Relaxed point defects in Bi14SO24 (Cm)

Each is one defect in a periodic cell, named by the atoms that it adds and removes. Nearby atoms may have rearranged, and its site needn't be the most stable one. Unless it was free, the lattice is the bulk crystal's, which may come from another functional.

Bi in place of one O atom (Bi29O47S2, charge +4, atomic moments summing to 0.8 μB), loosely relaxed in r2SCAN:
78
Lattice="-0.0126 8.6251 -6.1659 0.0126 8.6251 6.1659 12.3273 0 -0.0039" pbc="T T T"
O 3.49 8.589 -5.536
Bi 8.679 8.586 -5.451
O 0.508 9.98 -4.518
O 0.266 7.314 -4.438
S 4.297 8.576 -4.256
O 5.046 7.304 -4.177
O 5.204 9.731 -4.25
Bi 10.768 5.834 -4.078
Bi 10.705 11.301 -3.99
O 9.018 7.267 -3.688
O 8.895 9.978 -3.649
O 3.341 8.657 -3.123
O 8.912 4.368 -3.021
O 8.898 12.72 -2.967
Bi 7.282 5.712 -2.897
Bi 7.233 11.415 -2.864
Bi 0.656 8.59 -2.718
O 11.228 9.899 -2.252
O 5.736 4.266 -2.091
O 11.953 4.297 -2.144
O 11.234 7.16 -2.104
O 5.765 13.085 -2.051
O 11.805 12.701 -1.998
Bi 3.725 5.654 -1.862
Bi 9.464 8.547 -1.849
Bi 3.526 11.785 -1.682
Bi 9.717 2.808 -1.602
Bi 9.612 14.326 -1.549
O 1.838 1.899 -1.095
O 7.74 2.093 -1.071
O 1.749 6.342 -1.002
O 7.921 6.541 -0.99
O 7.73 15.179 -0.991
O 7.741 10.628 -0.926
O 1.689 10.811 -0.86
O 1.305 15.225 -0.783
Bi 11.932 5.617 -0.515
Bi 5.874 2.963 -0.393
Bi 11.967 11.451 -0.315
Bi 5.808 14.38 -0.326
O 3.643 4.394 -0.116
Bi 12.18 17.174 -0.052
O 9.937 4.204 0.012
Bi 6.165 8.634 0.038
O 4.449 10.234 -0.027
O 3.65 13.016 0.039
O 9.77 12.989 0.11
O 10.401 15.841 0.172
O 10.405 1.279 0.31
Bi 2.677 9.069 0.329
O 4.308 7.485 0.367
O 9.698 8.773 0.8
Bi 2.238 2.565 0.873
O 0.919 4.269 0.876
Bi 8.586 5.753 0.9
O 6.894 4.466 1.048
Bi 8.357 11.522 0.953
O 6.648 12.83 1.032
Bi 2.146 14.348 0.998
Bi 2.488 5.892 1.095
O 0.566 12.901 1.112
O 6.874 7.283 1.755
O 6.467 9.932 1.796
Bi 4.78 11.439 2.031
S 10.447 8.767 2.089
O 11.26 7.55 2.193
O 11.293 9.987 2.163
Bi 5.339 5.777 2.258
O 2.966 9.865 2.306
O 2.795 12.837 3.026
O 9.465 8.814 3.216
Bi 1.08 11.543 3.16
O 2.489 4.704 3.299
Bi 0.652 5.738 3.584
Bi 6.885 8.696 3.596
O 5.058 7.333 3.857
O 5.007 10.09 4.169
Bi 3.336 8.791 4.268

Bi in place of one O atom (Bi29O47S2, charge -2, atomic moments summing to 0.7 μB), loosely relaxed in r2SCAN:
78
Lattice="-0.0126 8.6251 -6.1659 0.0126 8.6251 6.1659 12.3273 0 -0.0039" pbc="T T T"
Bi 12.269 8.62 -6.088
O 4.303 8.648 -5.879
Bi 8.749 8.626 -5.529
O 6.253 7.461 -4.97
O 6.241 9.826 -4.937
S 5.327 8.636 -4.792
O 0.331 7.292 -4.326
O 0.33 9.948 -4.327
Bi 10.78 5.88 -4.003
Bi 10.779 11.369 -4.016
O 8.979 7.297 -3.759
O 8.979 9.963 -3.761
O 2.584 4.277 -2.999
O 8.876 4.465 -2.977
O 8.883 12.793 -2.986
O 2.583 12.967 -2.982
Bi 7.167 5.752 -2.92
Bi 7.175 11.508 -2.918
Bi 0.577 8.624 -2.533
Bi 3.919 8.615 -2.528
O 5.652 4.405 -2.083
O 11.083 7.228 -2.072
O 11.087 10.021 -2.074
O 5.666 12.869 -2.093
O 11.867 4.416 -2.018
O 11.862 12.845 -2.015
Bi 9.362 8.629 -1.919
Bi 9.692 2.915 -1.587
Bi 9.693 14.333 -1.581
Bi 3.454 11.583 -1.458
Bi 3.446 5.635 -1.443
O 7.72 2.179 -1.144
O 7.718 15.069 -1.137
O 1.627 2.13 -0.905
O 1.493 6.548 -0.857
O 7.745 6.548 -0.945
O 1.497 10.706 -0.875
O 7.753 10.706 -0.942
O 1.614 15.122 -0.901
Bi 5.816 2.985 -0.474
Bi 5.818 14.272 -0.473
Bi 11.912 5.688 -0.327
Bi 11.912 11.563 -0.331
Bi 6.134 8.62 -0.009
O 9.751 4.173 0.111
O 9.755 13.069 0.111
O 10.53 1.368 0.19
O 10.526 15.885 0.192
O 3.614 4.36 0.344
O 4.369 7.249 0.34
O 4.366 9.991 0.344
O 3.573 12.858 0.318
Bi 2.545 8.617 0.598
O 9.664 8.622 0.792
Bi 8.329 5.725 0.966
Bi 8.325 11.525 0.968
Bi 2.163 2.895 1.076
O 0.507 4.222 1.112
O 6.746 4.334 1.064
O 6.739 12.912 1.061
O 0.498 13.03 1.115
Bi 2.161 14.349 1.077
O 6.64 7.235 1.797
O 6.635 10.01 1.795
Bi 4.637 5.901 2.124
O 11.273 7.406 2.13
S 10.444 8.624 2.058
O 11.293 9.829 2.115
Bi 4.623 11.343 2.118
O 2.754 7.209 2.453
O 2.744 10.042 2.454
O 9.5 8.639 3.208
Bi 1.01 5.726 3.318
Bi 1.008 11.523 3.319
Bi 6.821 8.628 3.549
O 5.003 9.975 3.949
O 5.006 7.277 3.957
Bi 3.259 8.627 4.203

S in place of one O atom (Bi28O47S3, charge +2), loosely relaxed in r2SCAN:
78
Lattice="-0.0126 8.6251 -6.1659 0.0126 8.6251 6.1659 12.3273 0 -0.0039" pbc="T T T"
O 3.571 8.509 -5.456
Bi 8.753 8.632 -5.501
O 0.415 7.188 -4.476
O 0.489 9.868 -4.498
S 4.346 8.521 -4.186
O 5.287 9.648 -4.151
O 5.09 7.225 -4.095
Bi 10.92 11.33 -4.065
Bi 10.775 5.847 -4.002
O 8.849 10.01 -3.752
O 8.986 7.295 -3.733
O 8.893 4.418 -3.029
O 3.406 8.604 -3.037
Bi 7.389 11.558 -2.978
O 9.191 12.676 -3.026
O 2.779 12.948 -3.035
Bi 7.202 5.703 -2.871
Bi 0.68 8.565 -2.702
O 11.204 9.917 -2.262
O 11.181 7.211 -2.179
O 5.762 4.202 -2.081
O 11.913 4.431 -2.099
O 12.022 12.671 -2.103
Bi 9.438 8.563 -1.915
O 6.568 13.609 -1.936
Bi 10.223 14.137 -1.655
S 7.664 14.855 -1.678
Bi 9.674 2.916 -1.561
Bi 3.521 5.726 -1.594
Bi 3.562 11.401 -1.644
O 1.598 6.54 -1.064
O 1.71 10.628 -1.07
O 1.573 2.058 -1.007
O 7.767 2.103 -0.951
O 7.905 6.606 -0.985
O 7.651 10.753 -0.995
O 1.493 15.119 -1.018
Bi 5.865 2.978 -0.353
Bi 12.029 5.687 -0.41
Bi 12.045 11.393 -0.391
O 3.782 12.938 -0.135
Bi 5.459 14.404 -0.12
Bi 6.092 8.734 -0.044
O 10.009 12.823 -0.004
O 9.834 4.287 0.064
O 3.649 4.43 0.074
O 10.468 1.278 0.232
O 4.303 7.297 0.189
O 4.254 9.974 0.158
O 10.461 15.841 0.178
Bi 2.552 8.627 0.627
O 9.636 8.699 0.766
Bi 2.244 2.864 0.869
Bi 8.429 5.789 0.918
Bi 8.27 11.609 0.879
Bi 2.062 14.355 0.887
O 0.605 4.194 1.02
O 6.785 4.462 1.027
O 0.575 12.892 0.992
O 6.715 13.097 1.066
O 6.519 7.416 1.679
O 6.527 10.095 1.667
Bi 4.696 6.019 2.028
S 10.375 8.72 2.064
O 11.262 9.904 2.098
O 11.151 7.476 2.218
Bi 4.555 11.391 2.246
O 2.764 7.218 2.392
O 2.769 9.957 2.401
Bi 1.147 5.628 3.158
O 9.38 8.839 3.172
Bi 1.001 11.542 3.249
O 2.743 12.785 3.161
Bi 6.761 8.757 3.459
O 4.963 7.332 3.973
O 4.905 10.083 4.019
Bi 3.202 8.626 4.217
Bi 12.266 8.574 6.114

S in place of one O atom (Bi28O47S3, charge +4), loosely relaxed in r2SCAN:
78
Lattice="-0.0126 8.6251 -6.1659 0.0126 8.6251 6.1659 12.3273 0 -0.0039" pbc="T T T"
O 3.495 8.663 -5.556
Bi 8.748 8.61 -5.48
O 0.431 9.948 -4.452
O 0.431 7.277 -4.443
S 4.299 8.648 -4.273
O 5.193 9.822 -4.26
O 5.068 7.391 -4.205
Bi 10.907 5.888 -4.057
Bi 10.831 11.319 -4.004
O 9.004 7.229 -3.692
O 8.95 9.96 -3.68
O 3.341 8.723 -3.147
Bi 7.331 5.713 -2.941
Bi 7.271 11.451 -2.923
O 8.939 12.716 -2.897
Bi 0.678 8.639 -2.712
O 11.262 7.248 -2.192
O 11.258 9.982 -2.179
O 5.796 4.18 -2.103
O 11.998 4.451 -2.098
O 11.904 12.839 -2.066
O 5.79 13.124 -2.144
Bi 9.502 8.552 -1.901
Bi 3.911 5.461 -1.735
Bi 3.647 11.691 -1.654
Bi 9.729 2.753 -1.615
Bi 9.661 14.355 -1.587
O 7.843 1.989 -1.046
O 1.784 2.052 -1.027
O 7.886 6.523 -1.013
O 7.751 15.208 -1.046
O 7.534 10.539 -0.878
O 1.722 10.927 -0.856
O 1.472 15.205 -0.919
O 1.85 6.201 -0.76
Bi 5.906 2.837 -0.379
Bi 5.846 14.376 -0.378
Bi 11.74 5.553 -0.341
Bi 11.962 11.607 -0.347
O 3.847 4.122 -0.115
O 9.867 4.268 -0.052
Bi 6.256 8.86 -0.028
O 4.411 10.054 0.128
O 3.782 12.913 0.085
O 9.842 12.991 0.051
O 10.468 1.331 0.232
O 10.504 15.891 0.224
Bi 2.421 9.212 0.476
O 3.68 7.243 0.623
S 2.295 6.411 0.767
O 9.619 8.563 0.8
Bi 2.201 2.923 0.902
Bi 8.395 5.774 0.919
Bi 2.223 14.381 0.917
O 0.488 4.186 1.009
Bi 8.42 11.585 0.996
O 6.7 12.838 0.988
O 6.77 4.406 1.133
O 0.592 13.018 1.093
O 6.645 7.233 1.719
O 6.606 9.973 1.781
O 11.358 9.736 2.036
Bi 4.797 11.453 2.037
S 10.412 8.599 2.066
Bi 5.031 5.704 2.235
O 11.112 7.312 2.245
O 2.846 10.016 2.395
O 8.864 12.874 3.05
O 2.835 12.881 3.075
O 9.455 8.795 3.205
O 2.757 4.565 3.256
Bi 1.087 11.625 3.254
Bi 0.958 5.668 3.385
Bi 6.847 8.567 3.543
O 4.922 7.281 3.868
O 5.032 10.04 4.11
Bi 3.303 8.831 4.342
Bi 12.284 8.59 6.133

S in place of one O atom (Bi28O47S3, charge +6), relaxed in r2SCAN:
78
Lattice="-0.0126 8.6251 -6.1659 0.0126 8.6251 6.1659 12.3273 0 -0.0039" pbc="T T T"
O 3.5 8.578 -5.572
Bi 8.69 8.568 -5.431
O 5.608 9.309 -4.602
O 0.369 7.269 -4.487
O 0.503 9.924 -4.53
S 4.391 8.525 -4.36
O 4.761 7.084 -4.134
Bi 10.901 5.85 -4.046
Bi 10.736 11.313 -4.006
O 9.024 7.207 -3.659
O 8.899 9.933 -3.628
O 3.616 9.002 -3.201
O 2.815 4.439 -3.131
Bi 7.402 5.752 -2.905
Bi 7.241 11.366 -2.905
O 8.919 12.632 -2.888
O 2.717 13.127 -2.915
Bi 0.664 8.599 -2.748
O 11.293 9.91 -2.26
O 11.297 7.198 -2.166
Bi 3.989 5.788 -2.073
O 11.904 12.81 -2.115
O 5.839 13.124 -2.081
O 5.623 4.371 -2.002
O 11.887 4.39 -2.035
Bi 9.544 8.535 -1.84
Bi 3.635 11.64 -1.651
Bi 9.693 2.781 -1.551
Bi 9.672 14.315 -1.574
O 1.972 2.078 -1.041
O 7.708 2.122 -0.951
O 7.969 6.53 -0.973
O 1.313 15.181 -0.997
O 7.782 15.193 -0.982
O 7.507 10.47 -0.861
O 1.73 10.837 -0.844
O 1.717 6.476 -0.707
Bi 5.847 2.903 -0.378
Bi 11.918 11.589 -0.372
Bi 11.692 5.534 -0.298
Bi 5.88 14.388 -0.341
O 3.341 4.844 0.004
Bi 6.208 8.802 -0.017
O 9.842 12.915 0.04
O 9.842 4.242 0.063
O 3.764 12.832 0.116
O 4.305 9.957 0.163
O 10.446 15.819 0.206
O 10.415 1.267 0.28
S 2.536 6.068 0.515
O 3.637 7.16 0.603
Bi 2.303 9.25 0.566
O 9.917 8.721 0.751
Bi 2.162 14.365 0.806
Bi 2.071 2.711 1.004
O 0.482 4.105 0.975
Bi 8.403 5.765 0.988
Bi 8.388 11.511 0.998
O 6.685 12.798 1.004
O 0.567 12.957 1.089
O 6.764 4.415 1.153
O 6.652 7.248 1.733
O 6.535 9.957 1.754
Bi 4.76 11.497 1.925
S 10.615 8.751 2.071
O 11.648 9.828 2.054
O 11.234 7.44 2.34
Bi 5.118 5.715 2.37
O 2.83 10.127 2.425
O 9.601 9.056 3.127
O 8.861 12.866 3.092
Bi 0.929 5.64 3.267
Bi 1.116 11.7 3.272
Bi 6.837 8.625 3.56
O 5.024 7.314 3.925
O 5.079 10.053 4.165
Bi 3.302 8.907 4.361
Bi 12.19 8.498 6.057

S in place of one O atom (Bi28O47S3, charge -2), loosely relaxed in r2SCAN:
78
Lattice="-0.0126 8.6251 -6.1659 0.0126 8.6251 6.1659 12.3273 0 -0.0039" pbc="T T T"
Bi 0.038 8.614 -6.043
O 6.202 8.609 -5.841
O 3.777 8.464 -5.66
Bi 8.793 8.638 -5.617
S 5.033 8.72 -4.82
O 4.998 10.203 -4.457
O 0.443 7.253 -4.283
O 0.415 9.936 -4.279
Bi 10.832 5.918 -4.009
Bi 10.813 11.333 -3.994
O 8.94 7.279 -3.825
O 8.91 9.981 -3.828
O 2.666 4.23 -2.994
O 8.843 4.42 -2.991
Bi 7.168 5.691 -2.957
O 8.9 12.818 -2.996
O 2.665 12.927 -3.004
Bi 7.181 11.569 -2.922
Bi 0.654 8.609 -2.496
S 3.357 8.563 -2.272
O 5.761 4.271 -2.114
O 11.026 7.175 -2.099
O 11.012 10.062 -2.102
O 11.904 4.383 -2.023
Bi 9.349 8.608 -1.987
O 11.874 12.847 -2.042
O 5.786 13.041 -2.035
Bi 9.746 2.899 -1.595
Bi 9.75 14.327 -1.58
Bi 3.507 5.71 -1.51
Bi 3.51 11.451 -1.535
O 7.793 15.141 -1.057
O 1.632 2.08 -0.956
O 7.831 2.075 -1.043
O 7.72 6.502 -0.994
O 7.721 10.712 -0.961
O 1.641 15.108 -0.965
O 1.546 10.746 -0.929
O 1.566 6.441 -0.841
Bi 5.889 2.91 -0.443
Bi 11.945 11.569 -0.354
Bi 5.891 14.378 -0.411
Bi 11.946 5.644 -0.334
O 9.785 4.203 0.068
Bi 6.158 8.613 0.059
O 9.798 13.009 0.069
O 10.635 1.376 0.18
O 3.653 4.362 0.184
O 3.594 12.778 0.171
O 10.638 15.863 0.207
O 4.387 7.219 0.304
O 4.37 9.944 0.315
Bi 2.608 8.569 0.499
O 9.637 8.575 0.774
Bi 8.352 5.713 0.914
Bi 8.349 11.509 0.938
Bi 2.237 2.88 0.995
O 6.794 12.924 1.047
Bi 2.224 14.316 0.967
O 0.551 4.192 1.094
O 6.772 4.319 1.073
O 0.535 13.04 1.065
O 6.619 7.254 1.778
O 6.63 9.969 1.767
S 10.423 8.568 2.039
Bi 4.647 5.881 2.143
O 11.17 7.297 2.149
O 11.35 9.714 2.057
Bi 4.576 11.328 2.123
O 2.787 7.175 2.427
O 2.744 10.029 2.423
O 9.487 8.677 3.191
Bi 1.069 5.675 3.253
Bi 1.048 11.508 3.275
Bi 6.806 8.625 3.596
O 5.01 7.237 3.989
O 4.987 9.962 3.953
Bi 3.239 8.6 4.221

S in place of one O atom (Bi28O47S3, charge -4), loosely relaxed in r2SCAN:
78
Lattice="-0.0126 8.6251 -6.1659 0.0126 8.6251 6.1659 12.3273 0 -0.0039" pbc="T T T"
Bi 0.016 8.612 -6.036
O 6.134 8.626 -5.791
O 3.701 8.519 -5.682
Bi 8.748 8.646 -5.597
S 4.942 8.729 -4.807
O 0.395 7.14 -4.438
O 0.382 10.045 -4.41
O 4.927 10.2 -4.404
Bi 10.885 5.925 -4.044
Bi 10.926 11.309 -4.001
O 8.935 7.273 -3.796
O 8.894 9.965 -3.783
O 2.673 4.25 -3.036
O 8.81 4.365 -3.005
Bi 7.187 5.68 -2.953
O 2.681 12.931 -3.043
O 8.833 12.908 -3.012
Bi 7.207 11.571 -2.927
Bi 0.646 8.557 -2.159
S 3.375 8.579 -2.152
O 5.812 4.229 -2.109
O 11.038 7.139 -2.109
O 11.039 10.042 -2.117
O 11.936 12.728 -2.072
O 11.895 4.391 -2.014
Bi 9.353 8.61 -1.988
O 5.824 13.041 -2.012
Bi 9.747 2.901 -1.575
Bi 9.736 14.334 -1.56
Bi 3.592 5.715 -1.517
Bi 3.639 11.492 -1.531
O 1.684 2.098 -0.981
O 7.831 2.069 -0.998
O 1.607 6.376 -0.951
O 7.748 6.492 -1.008
O 7.796 10.713 -0.991
O 1.654 15.088 -0.981
O 7.807 15.147 -1.009
O 1.684 10.82 -0.871
Bi 5.875 2.885 -0.443
Bi 5.862 14.371 -0.398
Bi 11.966 5.685 -0.341
Bi 12.014 11.485 -0.349
Bi 6.101 8.597 0.046
O 9.793 4.242 0.054
O 3.701 12.888 0.13
O 9.8 12.99 0.065
O 10.566 1.361 0.174
O 3.67 4.35 0.171
O 4.491 7.073 0.235
O 4.489 10.117 0.235
O 10.561 15.88 0.192
Bi 2.437 8.633 0.421
O 9.626 8.585 0.828
Bi 8.349 5.71 0.926
Bi 8.359 11.503 0.937
Bi 2.215 2.844 1.002
O 6.78 4.303 1.044
O 6.783 12.903 1.031
Bi 2.199 14.354 0.981
O 0.568 4.22 1.076
O 0.58 12.978 1.053
O 6.627 7.255 1.796
O 6.638 9.958 1.788
Bi 4.598 5.85 2.089
S 10.372 8.597 2.113
Bi 4.6 11.347 2.088
O 11.223 7.398 2.211
O 11.17 9.831 2.214
O 2.742 7.107 2.41
O 2.721 10.085 2.396
Bi 1.076 5.658 3.245
O 9.396 8.572 3.24
Bi 1.072 11.523 3.261
Bi 6.774 8.6 3.587
O 4.957 9.95 3.933
O 4.971 7.227 3.987
Bi 3.203 8.594 4.155

S in place of one O atom (Bi28O47S3, charge +3, atomic moments summing to 0.8 μB), loosely relaxed in r2SCAN:
78
Lattice="-0.0126 8.6251 -6.1659 0.0126 8.6251 6.1659 12.3273 0 -0.0039" pbc="T T T"
O 3.571 8.5 -5.458
Bi 8.748 8.615 -5.502
O 0.397 7.193 -4.48
O 0.48 9.87 -4.505
S 4.349 8.518 -4.19
O 5.317 9.62 -4.173
O 5.067 7.2 -4.09
Bi 10.931 11.311 -4.109
Bi 10.773 5.844 -4.01
O 8.851 10.023 -3.756
O 9.004 7.31 -3.728
O 8.877 4.406 -3.046
O 3.42 8.633 -3.037
Bi 7.428 11.534 -3.01
O 9.193 12.704 -3.028
O 2.792 12.955 -3.025
Bi 7.201 5.714 -2.875
Bi 0.686 8.565 -2.701
O 11.215 9.926 -2.272
O 11.191 7.212 -2.175
O 5.751 4.216 -2.086
O 11.903 4.416 -2.1
O 12.024 12.709 -2.069
Bi 9.45 8.558 -1.897
O 6.645 13.716 -1.906
Bi 10.288 14.105 -1.682
Bi 9.672 2.889 -1.603
Bi 3.518 5.723 -1.599
Bi 3.583 11.415 -1.626
S 7.656 14.918 -1.599
O 7.721 2.057 -1.067
O 1.587 6.522 -1.055
O 1.59 2.051 -1.008
O 7.915 6.605 -0.989
O 1.716 10.649 -1.049
O 7.616 10.781 -1.001
O 1.499 15.125 -1.028
Bi 5.845 2.98 -0.366
Bi 12.02 5.676 -0.41
Bi 12.046 11.369 -0.383
O 3.783 12.958 -0.099
Bi 5.38 14.455 -0.06
O 9.795 4.234 0.047
Bi 6.118 8.719 -0.015
O 9.978 12.847 -0.017
O 3.659 4.43 0.079
O 10.464 1.271 0.241
O 4.318 7.293 0.185
O 4.284 9.975 0.176
O 10.459 15.826 0.153
Bi 2.564 8.635 0.618
O 9.606 8.69 0.775
Bi 2.25 2.849 0.873
Bi 8.453 5.768 0.907
Bi 8.264 11.638 0.867
Bi 2.03 14.36 0.898
O 0.609 4.182 1.022
O 6.8 4.441 1.01
O 0.539 12.9 0.991
O 6.712 13.147 1.025
O 6.519 7.413 1.716
O 6.552 10.099 1.72
Bi 4.702 6.02 2.011
S 10.347 8.71 2.072
O 11.259 9.875 2.095
O 11.094 7.45 2.247
Bi 4.539 11.391 2.236
O 2.779 7.214 2.386
O 2.779 9.948 2.407
Bi 1.173 5.642 3.131
O 9.352 8.859 3.179
O 2.743 12.767 3.158
Bi 0.994 11.524 3.254
Bi 6.755 8.801 3.478
O 4.963 7.31 4.005
O 4.937 10.055 4.006
Bi 3.206 8.606 4.222
Bi 12.266 8.569 6.101

S in place of one O atom (Bi28O47S3, charge +1, atomic moments summing to 0.8 μB), loosely relaxed in r2SCAN:
78
Lattice="-0.0126 8.6251 -6.1659 0.0126 8.6251 6.1659 12.3273 0 -0.0039" pbc="T T T"
Bi 8.911 8.695 -5.546
O 3.471 8.584 -5.403
O 0.506 7.212 -4.396
O 0.461 9.928 -4.404
S 4.257 8.59 -4.136
O 5.21 9.714 -4.134
Bi 10.932 11.346 -4.088
Bi 10.845 5.899 -4.017
O 4.958 7.298 -3.989
O 8.993 7.323 -3.79
O 8.975 10.049 -3.813
O 8.881 4.414 -3.062
Bi 7.205 5.711 -2.965
O 3.306 8.756 -2.992
Bi 7.267 11.658 -2.964
O 9.002 12.912 -3.019
O 2.751 12.979 -3.037
Bi 0.688 8.604 -2.614
O 11.166 7.242 -2.17
O 11.186 9.972 -2.22
O 5.832 4.21 -2.09
O 11.927 4.433 -2.103
O 11.958 12.75 -2.086
O 5.758 13.099 -2.105
Bi 9.412 8.624 -1.973
Bi 3.54 11.385 -1.654
Bi 9.724 2.916 -1.61
Bi 3.562 5.709 -1.594
Bi 10.136 14.186 -1.639
O 7.808 6.585 -1.056
O 1.618 10.622 -1.078
O 7.743 10.75 -1.055
O 1.625 2.085 -1.005
O 1.633 6.503 -1.007
O 1.573 15.104 -1.005
O 7.845 2.017 -0.907
S 7.805 15.338 -0.908
Bi 5.878 2.948 -0.397
Bi 12.025 5.688 -0.408
Bi 12.01 11.431 -0.391
Bi 5.433 14.203 -0.335
O 3.701 4.346 0.025
O 9.828 4.262 0.029
Bi 6.099 8.637 -0.05
O 3.609 12.749 0.003
O 9.946 12.895 0.022
Bi 0.101 17.219 0.021
O 10.63 1.374 0.135
O 4.327 7.277 0.2
O 4.285 9.941 0.171
O 10.637 15.95 0.235
Bi 2.57 8.577 0.646
O 9.689 8.715 0.683
Bi 2.266 2.888 0.892
Bi 8.412 5.778 0.859
Bi 8.283 11.563 0.858
Bi 2.144 14.306 0.928
O 0.589 4.185 1.004
O 6.762 4.452 1.009
O 6.6 12.885 0.984
O 0.539 12.95 1.02
O 6.532 10.034 1.633
O 6.593 7.33 1.692
S 10.42 8.656 1.984
O 11.498 9.665 1.994
Bi 4.751 5.926 2.117
Bi 4.618 11.348 2.099
O 10.978 7.301 2.174
O 2.772 7.22 2.426
O 2.792 9.953 2.405
O 9.454 8.958 3.076
O 2.726 12.84 3.123
Bi 1.138 5.678 3.188
Bi 1.041 11.547 3.24
Bi 6.809 8.732 3.457
O 5.015 7.32 3.93
O 4.984 10.056 3.996
Bi 3.263 8.647 4.209

S in place of one O atom (Bi28O47S3, charge +5, atomic moments summing to 0.7 μB), relaxed in r2SCAN:
78
Lattice="-0.0126 8.6251 -6.1659 0.0126 8.6251 6.1659 12.3273 0 -0.0039" pbc="T T T"
O 3.474 8.542 -5.408
Bi 8.708 8.564 -5.435
O 0.378 7.303 -4.474
O 5.613 9.3 -4.523
O 0.489 9.951 -4.505
S 4.419 8.481 -4.263
Bi 10.946 5.863 -4.06
O 4.858 7.034 -4.107
Bi 10.739 11.333 -3.999
O 9.028 7.217 -3.661
O 8.912 9.94 -3.625
O 2.791 4.482 -3.121
O 3.717 8.872 -3.022
Bi 7.419 5.737 -2.934
Bi 7.232 11.371 -2.912
O 8.9 12.658 -2.913
O 2.752 13.089 -2.909
Bi 0.67 8.625 -2.72
O 11.306 7.236 -2.16
O 11.289 9.937 -2.238
Bi 4.011 5.824 -2.097
O 11.958 12.858 -2.099
O 5.865 13.142 -2.111
O 5.617 4.358 -2.021
O 11.807 4.438 -2.025
Bi 9.544 8.547 -1.843
Bi 3.612 11.605 -1.6
Bi 9.687 14.338 -1.582
Bi 9.701 2.794 -1.547
O 1.689 2.059 -1.067
O 7.691 2.119 -0.979
O 7.977 6.507 -0.982
O 7.805 15.212 -0.96
O 1.461 15.273 -1.031
O 7.503 10.512 -0.885
O 1.734 10.777 -0.783
O 1.631 6.452 -0.693
Bi 5.812 2.87 -0.425
Bi 11.943 11.632 -0.37
Bi 11.651 5.563 -0.276
Bi 5.906 14.375 -0.332
O 3.283 4.788 -0.077
Bi 6.208 8.806 -0.026
O 9.875 12.941 0.028
O 9.798 4.222 0.095
O 3.749 12.873 0.09
O 10.461 15.837 0.193
O 10.429 1.285 0.294
O 4.321 9.908 0.271
O 3.682 7.105 0.381
S 2.551 6.048 0.456
Bi 2.311 9.197 0.687
O 9.929 8.666 0.76
Bi 2.213 14.407 0.807
Bi 2.032 2.713 0.919
O 0.465 4.145 0.988
Bi 8.333 5.729 0.982
Bi 8.42 11.516 0.975
O 6.781 12.853 1.017
O 0.542 13.076 1.023
O 6.659 4.399 1.093
O 6.577 7.26 1.729
O 6.629 9.97 1.717
Bi 4.761 11.45 2.027
S 10.618 8.687 2.083
O 11.695 9.715 2.069
Bi 5.045 5.719 2.402
O 11.176 7.349 2.369
O 2.78 10.344 2.413
O 9.61 9.036 3.131
O 8.877 12.845 3.089
Bi 1.009 5.687 3.254
Bi 1.086 11.736 3.271
Bi 6.846 8.644 3.533
O 5.036 7.291 3.993
O 5.073 10.045 3.956
Bi 3.255 8.739 4.201
Bi 12.218 8.543 6.066

S in place of one O atom (Bi28O47S3, charge -1, atomic moments summing to 0.7 μB), loosely relaxed in r2SCAN:
78
Lattice="-0.0126 8.6251 -6.1659 0.0126 8.6251 6.1659 12.3273 0 -0.0039" pbc="T T T"
Bi 0 8.576 -6.128
O 3.696 8.644 -5.609
Bi 8.757 8.607 -5.567
O 6.1 8.451 -5.156
S 4.776 8.933 -4.602
O 0.437 7.238 -4.371
O 0.359 9.899 -4.371
O 4.869 10.42 -4.405
Bi 10.821 11.331 -4.092
Bi 10.842 5.883 -4.023
O 8.972 7.264 -3.777
O 8.959 9.975 -3.79
O 8.844 4.423 -2.992
Bi 7.186 5.717 -2.959
O 8.875 12.858 -3.021
O 2.695 12.975 -2.994
Bi 7.203 11.567 -2.922
Bi 0.637 8.607 -2.572
S 3.64 8.46 -2.393
O 11.142 7.246 -2.162
O 5.759 4.295 -2.106
O 11.907 4.41 -2.059
O 11.14 9.989 -2.139
Bi 9.39 8.628 -1.967
O 11.872 12.866 -2.045
O 5.797 13.041 -2.049
Bi 9.722 2.87 -1.602
Bi 3.521 11.466 -1.556
Bi 9.728 14.322 -1.569
Bi 3.508 5.661 -1.503
O 1.663 2.1 -0.985
O 7.809 2.054 -1.045
O 7.738 6.518 -1.008
O 1.566 10.706 -1.018
O 7.782 10.702 -0.989
O 1.615 15.118 -0.964
O 7.786 15.153 -0.965
O 1.581 6.47 -0.847
Bi 5.881 2.945 -0.46
Bi 11.966 5.658 -0.358
Bi 11.981 11.546 -0.4
Bi 5.874 14.351 -0.399
Bi 6.115 8.576 0
O 9.778 4.156 0.084
O 9.8 12.996 0.073
O 10.572 1.356 0.158
O 3.672 4.322 0.203
O 3.601 12.765 0.156
O 10.58 15.875 0.212
O 4.369 7.213 0.316
O 4.351 9.935 0.295
Bi 2.603 8.559 0.615
O 9.67 8.562 0.767
Bi 8.36 5.71 0.911
Bi 8.351 11.499 0.928
Bi 2.207 2.879 0.974
O 6.744 12.861 1.029
Bi 2.215 14.304 0.961
O 0.517 4.185 1.058
O 6.745 4.355 1.051
O 0.552 13.009 1.051
O 6.609 9.954 1.739
O 6.623 7.238 1.761
S 10.45 8.56 2.036
O 11.392 9.693 2.044
Bi 4.619 11.327 2.081
Bi 4.673 5.855 2.16
O 11.179 7.28 2.165
O 2.792 7.221 2.433
O 2.753 9.997 2.416
O 2.672 12.858 3.128
O 9.507 8.694 3.182
Bi 1.06 5.674 3.267
Bi 1.038 11.528 3.26
Bi 6.82 8.623 3.537
O 5.004 9.957 3.949
O 5.021 7.243 4.004
Bi 3.245 8.627 4.214
